Relaxed structures from a DFT study of an adlayer of OH on Si-terminated NiSi2(111)

They can include metastable forms and reference structures, such as a clean host or a free molecule. Learned potentials proposed many of the starting structures, and made any amorphous part.

A slab (H11Ni36O11Si72), relaxed in rev-vdW-DF2 with the first 54 atoms held:
130
Lattice="11.5344 0 0 -5.7672 9.9891 0 0 0 27.5" pbc="T T F"
Si 0 2.22 6
Si 3.845 2.22 6
Si 7.69 2.22 6
Si -1.922 5.55 6
Si 1.922 5.55 6
Si 5.767 5.55 6
Si -3.845 8.879 6
Si 0 8.879 6
Si 3.845 8.879 6
Ni 1.922 1.11 6.785
Ni 5.767 1.11 6.785
Ni 9.612 1.11 6.785
Ni 0 4.44 6.785
Ni 3.845 4.44 6.785
Ni 7.69 4.44 6.785
Ni -1.922 7.769 6.785
Ni 1.922 7.769 6.785
Ni 5.767 7.769 6.785
Si 0 0 7.57
Si 3.845 0 7.57
Si 7.69 0 7.57
Si -1.922 3.33 7.57
Si 1.922 3.33 7.57
Si 5.767 3.33 7.57
Si -3.845 6.659 7.57
Si 0 6.659 7.57
Si 3.845 6.659 7.57
Si 1.922 1.11 9.139
Si 5.767 1.11 9.139
Si 9.612 1.11 9.139
Si 0 4.44 9.139
Si 3.845 4.44 9.139
Si 7.69 4.44 9.139
Si -1.922 7.769 9.139
Si 1.922 7.769 9.139
Si 5.767 7.769 9.139
Ni 0 0 9.924
Ni 3.845 0 9.924
Ni 7.69 0 9.924
Ni -1.922 3.33 9.924
Ni 1.922 3.33 9.924
Ni 5.767 3.33 9.924
Ni -3.845 6.659 9.924
Ni 0 6.659 9.924
Ni 3.845 6.659 9.924
Si 0 2.22 10.709
Si 3.845 2.22 10.709
Si 7.69 2.22 10.709
Si -1.922 5.55 10.709
Si 1.922 5.55 10.709
Si 5.767 5.55 10.709
Si -3.845 8.879 10.709
Si 0 8.879 10.709
Si 3.845 8.879 10.709
Si -1.885 3.325 12.297
Si 1.956 3.317 12.294
Si 5.792 3.314 12.313
Si -3.82 6.646 12.284
Si 0.028 6.647 12.293
Si 3.879 6.654 12.291
Si -5.738 9.986 12.287
Si -1.896 9.969 12.295
Si 1.948 9.975 12.316
Ni 0.043 2.215 13.032
Ni 7.737 2.219 13.035
Ni -1.895 5.547 13.024
Ni 1.956 5.537 13.024
Ni 5.79 5.543 13.022
Ni -3.821 8.862 13.019
Ni 3.887 8.867 13.022
Ni 3.853 2.192 13.067
Ni 0.011 8.847 13.069
Si 5.809 1.102 13.805
Si 0.017 4.435 13.828
Si 3.875 4.433 13.847
Si 1.97 7.757 13.84
Si 1.936 1.068 13.902
Si 9.661 1.101 13.865
Si 7.721 4.445 13.872
Si -1.927 7.758 13.908
Si 5.811 7.762 13.91
Si 5.812 5.56 15.438
Si -3.802 8.867 15.432
Si 3.93 8.861 15.448
Si 0.084 2.221 15.471
Si 3.94 2.229 15.531
Si 7.834 2.249 15.53
Si -1.877 5.577 15.462
Si 2.009 5.551 15.468
Si 0.107 8.866 15.539
Ni 5.912 1.129 16.038
Ni 9.747 1.076 16.13
Ni 3.921 4.444 16.111
Ni 0.06 4.471 16.062
Ni 7.747 4.492 16.143
Ni 2.036 7.757 16.098
Ni 2.043 1.125 16.156
Ni -1.822 7.813 16.165
Ni 5.854 7.762 16.212
Si 4.05 0.078 16.903
Si 1.969 3.393 16.945
Si 7.774 0.03 16.986
Si 5.879 3.312 16.97
Si -1.818 3.353 17.001
Si 0.149 6.645 16.951
Si 3.896 6.65 17.037
Si 7.283 6.382 17.501
Si 5.399 9.693 17.489
O 1.096 0.488 17.957
O -2.858 7.291 17.953
H 1.035 1.323 18.488
O 4.019 0.123 18.571
O 1.74 3.107 18.601
O -0.09 6.674 18.623
H -2.208 6.872 18.563
O 7.736 0.079 18.65
O 5.995 3.256 18.659
O -1.71 3.36 18.674
O 3.959 6.71 18.724
H -2.612 9.839 18.938
H 1.092 3.709 19.015
O 6.62 5.936 18.986
H 4.832 6.348 19.038
O 4.655 9.367 18.959
H 2.875 9.891 19.013
H 5.512 2.526 19.093
H 9.095 2.9 19.131
H 6.509 4.962 19.11
H 0.318 7.441 19.069
H 4.413 8.408 19.063

A slab (H11Ni36O11Si72), relaxed in rev-vdW-DF2 with the first 54 atoms held:
130
Lattice="11.5344 0 0 -5.7672 9.9891 0 0 0 27.5" pbc="T T F"
Si 0 2.22 6
Si 3.845 2.22 6
Si 7.69 2.22 6
Si -1.922 5.55 6
Si 1.922 5.55 6
Si 5.767 5.55 6
Si -3.845 8.879 6
Si 0 8.879 6
Si 3.845 8.879 6
Ni 1.922 1.11 6.785
Ni 5.767 1.11 6.785
Ni 9.612 1.11 6.785
Ni 0 4.44 6.785
Ni 3.845 4.44 6.785
Ni 7.69 4.44 6.785
Ni -1.922 7.769 6.785
Ni 1.922 7.769 6.785
Ni 5.767 7.769 6.785
Si 0 0 7.57
Si 3.845 0 7.57
Si 7.69 0 7.57
Si -1.922 3.33 7.57
Si 1.922 3.33 7.57
Si 5.767 3.33 7.57
Si -3.845 6.659 7.57
Si 0 6.659 7.57
Si 3.845 6.659 7.57
Si 1.922 1.11 9.139
Si 5.767 1.11 9.139
Si 9.612 1.11 9.139
Si 0 4.44 9.139
Si 3.845 4.44 9.139
Si 7.69 4.44 9.139
Si -1.922 7.769 9.139
Si 1.922 7.769 9.139
Si 5.767 7.769 9.139
Ni 0 0 9.924
Ni 3.845 0 9.924
Ni 7.69 0 9.924
Ni -1.922 3.33 9.924
Ni 1.922 3.33 9.924
Ni 5.767 3.33 9.924
Ni -3.845 6.659 9.924
Ni 0 6.659 9.924
Ni 3.845 6.659 9.924
Si 0 2.22 10.709
Si 3.845 2.22 10.709
Si 7.69 2.22 10.709
Si -1.922 5.55 10.709
Si 1.922 5.55 10.709
Si 5.767 5.55 10.709
Si -3.845 8.879 10.709
Si 0 8.879 10.709
Si 3.845 8.879 10.709
Si -1.892 3.322 12.295
Si 1.95 3.317 12.296
Si 5.788 3.313 12.312
Si 0.033 6.649 12.292
Si -3.812 6.654 12.283
Si 3.885 6.653 12.291
Si -5.742 9.983 12.287
Si -1.899 9.97 12.295
Si 1.943 9.969 12.315
Ni 0.032 2.21 13.028
Ni 7.731 2.213 13.032
Ni -1.89 5.548 13.024
Ni 1.962 5.54 13.031
Ni 5.805 5.545 13.012
Ni -3.823 8.87 13.028
Ni 3.883 8.863 13.019
Ni 3.845 2.193 13.069
Ni 0.006 8.843 13.074
Si 5.801 1.1 13.802
Si 0.021 4.43 13.8
Si 3.887 4.439 13.834
Si 1.925 1.077 13.919
Si 9.654 1.097 13.865
Si 7.726 4.439 13.865
Si -1.934 7.761 13.916
Si 1.966 7.763 13.855
Si 5.808 7.762 13.907
Si 5.835 5.565 15.42
Si -3.816 8.884 15.447
Si 3.919 8.86 15.436
Si 0.05 2.228 15.474
Si 3.905 2.247 15.53
Si 7.793 2.231 15.517
Si -1.866 5.569 15.453
Si 2.022 5.568 15.477
Si 0.086 8.875 15.55
Ni 5.861 1.128 16.035
Ni 0.077 4.463 16.024
Ni 9.719 1.076 16.131
Ni 3.949 4.466 16.093
Ni 7.756 4.473 16.134
Ni 2.022 7.775 16.12
Ni 2.002 1.167 16.184
Ni -1.836 7.811 16.179
Ni 5.836 7.758 16.209
Si 3.978 0.082 16.899
Si 1.989 3.453 16.946
Si 0.112 6.649 16.936
Si 7.746 0.049 16.996
Si 5.842 3.314 16.967
Si -1.858 3.357 16.985
Si 3.892 6.657 17.041
Si 7.261 6.363 17.489
Si 5.339 9.697 17.494
O 0.972 0.6 17.938
O -2.875 7.249 17.948
H -2.219 6.795 18.53
O 3.744 0.134 18.566
H 1.608 0.195 18.57
O 1.837 3.526 18.617
O -0.211 6.653 18.597
O 7.629 0.257 18.654
O 5.89 3.212 18.663
O -1.746 3.441 18.652
O 3.945 6.687 18.729
H 6.409 2.441 18.979
H -0.903 3.109 19.016
O 6.587 5.892 18.96
H 4.828 6.336 19.033
O 4.621 9.356 18.968
H 8.499 0.082 19.087
H 2.665 3.381 19.112
H 6.509 4.911 19.074
H 0.292 5.991 19.109
H 4.343 8.406 19.06
H -1.408 9.586 19.099

A slab (H11Ni36O11Si72), relaxed in rev-vdW-DF2 with the first 54 atoms held:
130
Lattice="11.5344 0 0 -5.7672 9.9891 0 0 0 27.5" pbc="T T F"
Si 0 2.22 6
Si 3.845 2.22 6
Si 7.69 2.22 6
Si -1.922 5.55 6
Si 1.922 5.55 6
Si 5.767 5.55 6
Si -3.845 8.879 6
Si 0 8.879 6
Si 3.845 8.879 6
Ni 1.922 1.11 6.785
Ni 5.767 1.11 6.785
Ni 9.612 1.11 6.785
Ni 0 4.44 6.785
Ni 3.845 4.44 6.785
Ni 7.69 4.44 6.785
Ni -1.922 7.769 6.785
Ni 1.922 7.769 6.785
Ni 5.767 7.769 6.785
Si 0 0 7.57
Si 3.845 0 7.57
Si 7.69 0 7.57
Si -1.922 3.33 7.57
Si 1.922 3.33 7.57
Si 5.767 3.33 7.57
Si -3.845 6.659 7.57
Si 0 6.659 7.57
Si 3.845 6.659 7.57
Si 1.922 1.11 9.139
Si 5.767 1.11 9.139
Si 9.612 1.11 9.139
Si 0 4.44 9.139
Si 3.845 4.44 9.139
Si 7.69 4.44 9.139
Si -1.922 7.769 9.139
Si 1.922 7.769 9.139
Si 5.767 7.769 9.139
Ni 0 0 9.924
Ni 3.845 0 9.924
Ni 7.69 0 9.924
Ni -1.922 3.33 9.924
Ni 1.922 3.33 9.924
Ni 5.767 3.33 9.924
Ni -3.845 6.659 9.924
Ni 0 6.659 9.924
Ni 3.845 6.659 9.924
Si 0 2.22 10.709
Si 3.845 2.22 10.709
Si 7.69 2.22 10.709
Si -1.922 5.55 10.709
Si 1.922 5.55 10.709
Si 5.767 5.55 10.709
Si -3.845 8.879 10.709
Si 0 8.879 10.709
Si 3.845 8.879 10.709
Si -1.889 3.31 12.297
Si 1.926 3.308 12.301
Si 5.789 3.335 12.323
Si -3.81 6.634 12.288
Si 0.028 6.643 12.299
Si 3.869 6.656 12.301
Si -5.741 9.965 12.28
Si -1.896 9.969 12.287
Si 1.957 9.978 12.301
Ni 0.006 2.18 13.045
Ni 3.84 2.199 13.037
Ni 7.738 2.204 13.032
Ni -1.881 5.532 13.029
Ni 1.943 5.531 13.031
Ni -3.812 8.845 12.992
Ni 0.024 8.859 13.035
Ni 3.879 8.875 13.04
Ni 5.795 5.585 13.071
Si 1.921 1.067 13.827
Si 5.798 1.102 13.757
Si 0.028 4.393 13.841
Si 3.868 4.437 13.812
Si 7.723 4.432 13.814
Si 1.958 7.76 13.825
Si -1.908 7.752 13.851
Si 5.805 7.804 13.908
Si 9.644 1.091 13.953
Si -3.752 8.838 15.404
Si 0.079 2.107 15.547
Si 7.792 2.199 15.509
Si 3.924 2.252 15.515
Si -1.828 5.503 15.489
Si 1.936 5.537 15.51
Si 0.033 8.88 15.505
Si 3.889 8.868 15.479
Si 5.838 5.582 15.55
Ni 5.836 1.144 15.975
Ni 2.085 1.058 16.059
Ni 0.054 4.359 16.085
Ni 7.757 4.421 16.054
Ni 3.893 4.466 16.054
Ni -1.847 7.712 16.107
Ni 1.95 7.769 16.065
Ni 5.843 7.791 16.177
Ni 9.674 1.04 16.284
Si 5.846 3.346 16.929
Si 3.865 6.638 16.93
Si 3.981 0.001 16.972
Si 7.626 0.004 16.973
Si 2.024 3.298 16.957
Si -1.886 3.355 16.998
Si -3.719 6.578 16.971
Si 0.081 6.621 17
O 6.123 9.121 17.852
Si 10.676 0.282 18.202
O 4.188 0.112 18.618
O 7.223 0.064 18.593
O 2.118 3.184 18.612
O 5.947 3.401 18.604
O 3.925 6.736 18.627
O 7.58 6.717 18.637
H -4.981 8.636 18.591
O -1.915 3.517 18.697
O 0.25 6.545 18.66
H -0.646 9.961 18.896
H 1.492 2.508 18.972
H 6.964 6.053 19.005
O -0.087 1.458 19.106
H 5.222 2.945 19.075
H 8.717 3.464 19.069
H -0.375 5.949 19.112
H 3.216 6.227 19.068
H -0.681 2.235 19.243
H 3.941 8.459 19.183
H 2.244 9.819 19.154
O 3.96 9.442 19.314

A slab (H13Ni36O13Si72), relaxed in rev-vdW-DF2 with the first 54 atoms held:
134
Lattice="11.5344 0 0 -5.7672 9.9891 0 0 0 27.5" pbc="T T F"
Si 0 2.22 6
Si 3.845 2.22 6
Si 7.69 2.22 6
Si -1.922 5.55 6
Si 1.922 5.55 6
Si 5.767 5.55 6
Si -3.845 8.879 6
Si 0 8.879 6
Si 3.845 8.879 6
Ni 1.922 1.11 6.785
Ni 5.767 1.11 6.785
Ni 9.612 1.11 6.785
Ni 0 4.44 6.785
Ni 3.845 4.44 6.785
Ni 7.69 4.44 6.785
Ni -1.922 7.769 6.785
Ni 1.922 7.769 6.785
Ni 5.767 7.769 6.785
Si 0 0 7.57
Si 3.845 0 7.57
Si 7.69 0 7.57
Si -1.922 3.33 7.57
Si 1.922 3.33 7.57
Si 5.767 3.33 7.57
Si -3.845 6.659 7.57
Si 0 6.659 7.57
Si 3.845 6.659 7.57
Si 1.922 1.11 9.139
Si 5.767 1.11 9.139
Si 9.612 1.11 9.139
Si 0 4.44 9.139
Si 3.845 4.44 9.139
Si 7.69 4.44 9.139
Si -1.922 7.769 9.139
Si 1.922 7.769 9.139
Si 5.767 7.769 9.139
Ni 0 0 9.924
Ni 3.845 0 9.924
Ni 7.69 0 9.924
Ni -1.922 3.33 9.924
Ni 1.922 3.33 9.924
Ni 5.767 3.33 9.924
Ni -3.845 6.659 9.924
Ni 0 6.659 9.924
Ni 3.845 6.659 9.924
Si 0 2.22 10.709
Si 3.845 2.22 10.709
Si 7.69 2.22 10.709
Si -1.922 5.55 10.709
Si 1.922 5.55 10.709
Si 5.767 5.55 10.709
Si -3.845 8.879 10.709
Si 0 8.879 10.709
Si 3.845 8.879 10.709
Si -1.9 3.324 12.278
Si 1.944 3.313 12.28
Si 5.788 3.32 12.313
Si -3.821 6.648 12.281
Si 0.02 6.641 12.292
Si 3.876 6.645 12.281
Si -5.75 9.985 12.294
Si -1.897 9.959 12.282
Si 1.963 9.977 12.28
Ni 3.839 2.175 13.049
Ni 7.737 2.205 13.041
Ni 1.952 5.528 13.033
Ni -3.83 8.858 13.046
Ni 0.041 8.872 13.012
Ni 3.872 8.853 13.044
Ni 0.013 2.238 13.072
Ni -1.915 5.531 13.066
Ni 5.801 5.567 13.064
Si 1.922 1.075 13.88
Si 5.812 1.097 13.853
Si 9.635 1.077 13.909
Si 0.028 4.442 13.9
Si 3.88 4.426 13.85
Si 7.712 4.418 13.896
Si -1.893 7.772 13.86
Si 1.956 7.75 13.88
Si 5.796 7.764 13.945
Si 3.91 2.15 15.426
Si 1.976 5.519 15.432
Si 3.893 8.801 15.447
Si 0.11 8.897 15.389
Si 0.064 2.149 15.461
Si 7.768 2.169 15.462
Si -1.809 5.548 15.469
Si 5.863 5.51 15.488
Si -3.782 8.852 15.467
Ni 5.855 1.115 16.135
Ni 3.99 4.365 16.106
Ni 7.822 4.424 16.147
Ni -1.767 7.769 16.117
Ni 9.719 0.987 16.205
Ni 2.008 1.085 16.152
Ni 0.087 4.357 16.174
Ni 1.936 7.712 16.167
Ni 5.824 7.699 16.225
Si -1.846 3.213 16.889
Si 2.098 3.359 16.878
Si -3.637 6.68 16.935
Si -1.783 9.938 16.934
Si 3.815 6.518 16.952
Si 1.973 9.953 17.036
Si 5.395 3.027 17.448
Si 0.051 7.204 17.481
O 0.085 5.544 17.948
Si 10.928 0.297 17.98
O 6.791 3.914 17.964
O 1.009 0.866 18.095
O 5.559 8.642 18.114
H 7.447 3.457 18.539
O 3.781 0.016 18.62
H 1.622 0.291 18.611
O 2.083 3.347 18.57
O -1.944 3.389 18.571
H -0.596 5.239 18.588
O -3.639 6.578 18.598
O 4.01 6.615 18.649
H 4.964 8.034 18.631
O 2.008 9.931 18.73
H 4.151 0.888 18.945
H 1.496 2.63 18.893
O 4.694 2.588 18.923
H 7.248 5.931 18.941
H 3.801 3.002 19.041
O 0.02 7.996 18.976
H 9.869 2.572 19.063
H -0.782 8.559 19.105
H 1.342 9.277 19.071
H 3.179 6.54 19.154
H 9.337 0.497 19.496
O 10.289 0.772 19.455

A slab (H13Ni36O13Si72), relaxed in rev-vdW-DF2 with the first 54 atoms held:
134
Lattice="11.5344 0 0 -5.7672 9.9891 0 0 0 27.5" pbc="T T F"
Si 0 2.22 6
Si 3.845 2.22 6
Si 7.69 2.22 6
Si -1.922 5.55 6
Si 1.922 5.55 6
Si 5.767 5.55 6
Si -3.845 8.879 6
Si 0 8.879 6
Si 3.845 8.879 6
Ni 1.922 1.11 6.785
Ni 5.767 1.11 6.785
Ni 9.612 1.11 6.785
Ni 0 4.44 6.785
Ni 3.845 4.44 6.785
Ni 7.69 4.44 6.785
Ni -1.922 7.769 6.785
Ni 1.922 7.769 6.785
Ni 5.767 7.769 6.785
Si 0 0 7.57
Si 3.845 0 7.57
Si 7.69 0 7.57
Si -1.922 3.33 7.57
Si 1.922 3.33 7.57
Si 5.767 3.33 7.57
Si -3.845 6.659 7.57
Si 0 6.659 7.57
Si 3.845 6.659 7.57
Si 1.922 1.11 9.139
Si 5.767 1.11 9.139
Si 9.612 1.11 9.139
Si 0 4.44 9.139
Si 3.845 4.44 9.139
Si 7.69 4.44 9.139
Si -1.922 7.769 9.139
Si 1.922 7.769 9.139
Si 5.767 7.769 9.139
Ni 0 0 9.924
Ni 3.845 0 9.924
Ni 7.69 0 9.924
Ni -1.922 3.33 9.924
Ni 1.922 3.33 9.924
Ni 5.767 3.33 9.924
Ni -3.845 6.659 9.924
Ni 0 6.659 9.924
Ni 3.845 6.659 9.924
Si 0 2.22 10.709
Si 3.845 2.22 10.709
Si 7.69 2.22 10.709
Si -1.922 5.55 10.709
Si 1.922 5.55 10.709
Si 5.767 5.55 10.709
Si -3.845 8.879 10.709
Si 0 8.879 10.709
Si 3.845 8.879 10.709
Si -1.901 3.31 12.277
Si 1.936 3.3 12.282
Si 5.779 3.317 12.311
Si -3.809 6.643 12.283
Si 3.874 6.642 12.279
Si 0.026 6.651 12.294
Si -5.745 9.978 12.292
Si -1.902 9.961 12.283
Si 1.95 9.977 12.276
Ni 7.722 2.201 13.034
Ni -1.892 5.525 13.03
Ni 1.952 5.519 13.026
Ni 3.86 8.858 13.031
Ni 0.012 2.217 13.076
Ni 3.833 2.174 13.062
Ni 5.804 5.569 13.054
Ni -3.818 8.857 13.055
Ni 0.032 8.887 13.061
Si 3.878 4.416 13.842
Si 1.926 1.069 13.919
Si 5.799 1.112 13.882
Si 9.62 1.081 13.91
Si 0.023 4.425 13.888
Si 7.73 4.417 13.881
Si -1.902 7.737 13.876
Si 1.959 7.74 13.872
Si 5.79 7.779 13.907
Si 7.722 2.143 15.45
Si -1.854 5.449 15.448
Si 1.959 5.476 15.414
Si 5.838 5.537 15.439
Si 0.064 8.81 15.437
Si 3.89 8.789 15.423
Si 0.028 2.117 15.47
Si 3.919 2.14 15.47
Si -3.798 8.785 15.481
Ni 3.983 4.356 16.097
Ni -1.808 7.636 16.142
Ni 1.986 1.037 16.189
Ni 5.822 0.989 16.154
Ni 9.674 0.989 16.212
Ni 0.061 4.313 16.153
Ni 7.705 4.354 16.154
Ni 1.934 7.658 16.157
Ni 5.804 7.692 16.188
Si 2.091 3.315 16.849
Si 3.774 6.492 16.949
Si -1.875 9.815 16.899
Si 9.576 3.223 16.975
Si -3.72 6.538 16.971
Si 2.012 9.851 16.965
Si 5.827 3.807 17.467
Si 0.064 7.108 17.492
Si 10.907 0.303 17.988
O 5.731 2.145 17.954
O 0.136 5.451 17.986
O 0.973 0.837 18.089
O 5.525 8.635 18.091
H 6.441 1.809 18.548
O 1.973 3.213 18.544
H -0.605 5.1 18.539
H 1.17 1.685 18.571
O -1.744 3.461 18.631
O 3.939 6.592 18.629
H 4.887 8.02 18.556
O -1.865 9.868 18.593
O 7.623 0.024 18.656
O 7.669 6.604 18.66
H 4.046 0.778 18.948
H 1.612 4.035 18.934
O 5.806 4.588 18.962
H 4.509 5.842 18.963
H -4.102 7.494 18.989
O 0.058 7.923 18.971
H 1.303 9.258 19.006
H 10.001 2.638 19.138
H 6.552 5.232 19.067
H -0.716 8.534 19.064
H 9.297 0.539 19.488
O 10.258 0.761 19.463

A slab (H13Ni36O13Si72), relaxed in rev-vdW-DF2 with the first 54 atoms held:
134
Lattice="11.5344 0 0 -5.7672 9.9891 0 0 0 27.5" pbc="T T F"
Si 0 2.22 6
Si 3.845 2.22 6
Si 7.69 2.22 6
Si -1.922 5.55 6
Si 1.922 5.55 6
Si 5.767 5.55 6
Si -3.845 8.879 6
Si 0 8.879 6
Si 3.845 8.879 6
Ni 1.922 1.11 6.785
Ni 5.767 1.11 6.785
Ni 9.612 1.11 6.785
Ni 0 4.44 6.785
Ni 3.845 4.44 6.785
Ni 7.69 4.44 6.785
Ni -1.922 7.769 6.785
Ni 1.922 7.769 6.785
Ni 5.767 7.769 6.785
Si 0 0 7.57
Si 3.845 0 7.57
Si 7.69 0 7.57
Si -1.922 3.33 7.57
Si 1.922 3.33 7.57
Si 5.767 3.33 7.57
Si -3.845 6.659 7.57
Si 0 6.659 7.57
Si 3.845 6.659 7.57
Si 1.922 1.11 9.139
Si 5.767 1.11 9.139
Si 9.612 1.11 9.139
Si 0 4.44 9.139
Si 3.845 4.44 9.139
Si 7.69 4.44 9.139
Si -1.922 7.769 9.139
Si 1.922 7.769 9.139
Si 5.767 7.769 9.139
Ni 0 0 9.924
Ni 3.845 0 9.924
Ni 7.69 0 9.924
Ni -1.922 3.33 9.924
Ni 1.922 3.33 9.924
Ni 5.767 3.33 9.924
Ni -3.845 6.659 9.924
Ni 0 6.659 9.924
Ni 3.845 6.659 9.924
Si 0 2.22 10.709
Si 3.845 2.22 10.709
Si 7.69 2.22 10.709
Si -1.922 5.55 10.709
Si 1.922 5.55 10.709
Si 5.767 5.55 10.709
Si -3.845 8.879 10.709
Si 0 8.879 10.709
Si 3.845 8.879 10.709
Si -1.894 3.292 12.292
Si 1.925 3.304 12.295
Si 5.764 3.291 12.303
Si -3.822 6.621 12.271
Si 0.02 6.661 12.304
Si 3.861 6.655 12.291
Si -5.743 9.977 12.28
Si -1.905 9.976 12.281
Si 1.964 9.984 12.307
Ni -1.889 5.514 13.011
Ni 1.94 5.528 13.033
Ni 5.776 5.53 12.996
Ni -3.819 8.844 12.986
Ni 0.023 2.186 13.063
Ni 3.816 2.177 13.081
Ni 7.72 2.205 13.054
Ni 0.018 8.903 13.075
Ni 3.893 8.879 13.086
Si -1.916 7.741 13.835
Si 1.952 7.76 13.784
Si 1.916 1.039 13.935
Si 5.782 1.134 13.903
Si 0.023 4.399 13.882
Si 3.859 4.409 13.861
Si 7.71 4.428 13.873
Si 5.801 7.741 13.881
Si 9.634 1.117 13.968
Si 5.783 5.482 15.35
Si -3.828 8.757 15.349
Si -1.879 5.477 15.401
Si 0.059 2.182 15.517
Si 3.826 2.158 15.521
Si 7.739 2.231 15.495
Si 1.939 5.511 15.48
Si 0.022 8.841 15.518
Si 3.94 8.882 15.563
Ni 1.949 7.749 16.007
Ni 3.886 4.381 16.131
Ni 5.785 7.633 16.135
Ni -1.906 7.674 16.091
Ni 1.949 0.974 16.196
Ni 5.801 1.076 16.156
Ni 0.022 4.415 16.152
Ni 7.686 4.491 16.164
Ni 9.7 1.12 16.289
Si 3.797 6.622 16.88
Si -1.875 9.826 16.924
Si 1.968 9.933 16.923
Si 1.98 3.337 17.025
Si 9.563 3.36 17.048
Si 0.05 6.634 16.96
Si 5.795 3.915 17.446
Si -3.281 6.431 17.447
O 0.952 0.136 17.901
O 5.75 2.262 17.949
O 6.81 7.269 17.951
H -4.596 9.198 18.148
Si 10.886 0.623 18.218
H 6.306 6.644 18.539
H 6.444 1.93 18.562
O 3.75 6.808 18.583
O -1.834 9.844 18.589
O 1.71 9.949 18.587
O 2.079 3.085 18.657
O 9.281 3.41 18.712
O 0.128 6.838 18.653
O 5.835 4.804 18.885
O -2.606 6.037 18.941
H 2.849 6.69 18.947
H 0.228 7.779 18.91
H 4.289 8.533 18.927
H 3.805 0.735 18.994
H 1.258 2.649 19.031
H -2.452 4.344 19.011
H -1.691 6.387 19.074
H 2.563 9.862 19.083
O 4.417 9.469 19.212
O -0.272 1.859 19.267
H -0.998 2.535 19.345
H 4.962 4.923 19.307

A slab (H13Ni36O13Si72), relaxed in rev-vdW-DF2 with the first 54 atoms held:
134
Lattice="11.5344 0 0 -5.7672 9.9891 0 0 0 27.5" pbc="T T F"
Si 0 2.22 6
Si 3.845 2.22 6
Si 7.69 2.22 6
Si -1.922 5.55 6
Si 1.922 5.55 6
Si 5.767 5.55 6
Si -3.845 8.879 6
Si 0 8.879 6
Si 3.845 8.879 6
Ni 1.922 1.11 6.785
Ni 5.767 1.11 6.785
Ni 9.612 1.11 6.785
Ni 0 4.44 6.785
Ni 3.845 4.44 6.785
Ni 7.69 4.44 6.785
Ni -1.922 7.769 6.785
Ni 1.922 7.769 6.785
Ni 5.767 7.769 6.785
Si 0 0 7.57
Si 3.845 0 7.57
Si 7.69 0 7.57
Si -1.922 3.33 7.57
Si 1.922 3.33 7.57
Si 5.767 3.33 7.57
Si -3.845 6.659 7.57
Si 0 6.659 7.57
Si 3.845 6.659 7.57
Si 1.922 1.11 9.139
Si 5.767 1.11 9.139
Si 9.612 1.11 9.139
Si 0 4.44 9.139
Si 3.845 4.44 9.139
Si 7.69 4.44 9.139
Si -1.922 7.769 9.139
Si 1.922 7.769 9.139
Si 5.767 7.769 9.139
Ni 0 0 9.924
Ni 3.845 0 9.924
Ni 7.69 0 9.924
Ni -1.922 3.33 9.924
Ni 1.922 3.33 9.924
Ni 5.767 3.33 9.924
Ni -3.845 6.659 9.924
Ni 0 6.659 9.924
Ni 3.845 6.659 9.924
Si 0 2.22 10.709
Si 3.845 2.22 10.709
Si 7.69 2.22 10.709
Si -1.922 5.55 10.709
Si 1.922 5.55 10.709
Si 5.767 5.55 10.709
Si -3.845 8.879 10.709
Si 0 8.879 10.709
Si 3.845 8.879 10.709
Si -1.904 3.319 12.28
Si 1.941 3.314 12.28
Si 5.787 3.317 12.312
Si 0.018 6.643 12.29
Si -3.823 6.651 12.28
Si 3.874 6.652 12.278
Si -5.745 9.984 12.294
Si -1.894 9.963 12.282
Si 1.963 9.973 12.279
Ni 7.735 2.196 13.046
Ni 1.954 5.535 13.028
Ni -3.819 8.858 13.048
Ni 0.04 8.87 13.018
Ni 3.875 8.86 13.049
Ni 0.01 2.233 13.075
Ni 3.836 2.18 13.052
Ni -1.92 5.532 13.063
Ni 5.795 5.565 13.052
Si 1.922 1.076 13.886
Si 5.807 1.094 13.86
Si 9.634 1.075 13.934
Si 0.026 4.444 13.874
Si 3.878 4.433 13.854
Si 7.703 4.415 13.877
Si -1.887 7.768 13.874
Si 1.96 7.757 13.888
Si 5.8 7.762 13.932
Si 3.913 2.155 15.425
Si 1.965 5.527 15.42
Si 0.112 8.893 15.4
Si 0.061 2.134 15.462
Si 7.762 2.154 15.473
Si -1.826 5.536 15.458
Si 5.852 5.509 15.471
Si 3.902 8.801 15.457
Si -3.76 8.854 15.465
Ni 5.839 1.11 16.146
Ni 0.065 4.357 16.135
Ni 3.977 4.379 16.114
Ni 7.795 4.408 16.116
Ni -1.757 7.748 16.139
Ni 9.722 0.982 16.245
Ni 2.013 1.09 16.166
Ni 1.941 7.716 16.181
Ni 5.849 7.695 16.198
Si 2.075 3.364 16.84
Si -1.849 3.206 16.874
Si -3.638 6.656 16.923
Si 3.807 6.532 16.968
Si -1.787 9.925 16.955
Si 1.97 9.959 17.055
Si 5.362 3.024 17.452
Si 0.049 7.181 17.492
Si 10.954 0.279 18.03
O 6.764 3.891 17.973
O -0.022 5.51 17.971
O 5.688 8.627 18.021
O 1.023 0.913 18.117
H 7.429 3.41 18.519
O 9.537 3.41 18.54
O 1.929 3.481 18.54
H 0.713 5.149 18.52
O 3.747 0.006 18.635
H 1.658 0.356 18.627
O -3.66 6.491 18.583
H 5.159 8.015 18.596
O 4.006 6.657 18.664
O 1.964 9.96 18.738
H -1.714 4.306 18.821
O 4.626 2.593 18.918
H 1.386 2.724 18.862
H 7.211 5.838 18.882
H 4.095 0.884 18.963
O 0.062 7.981 18.988
H 3.794 3.092 19.084
H 3.229 7.035 19.116
H 1.287 9.311 19.07
H -0.775 8.462 19.18
H 9.389 0.496 19.578
O 10.371 0.483 19.555
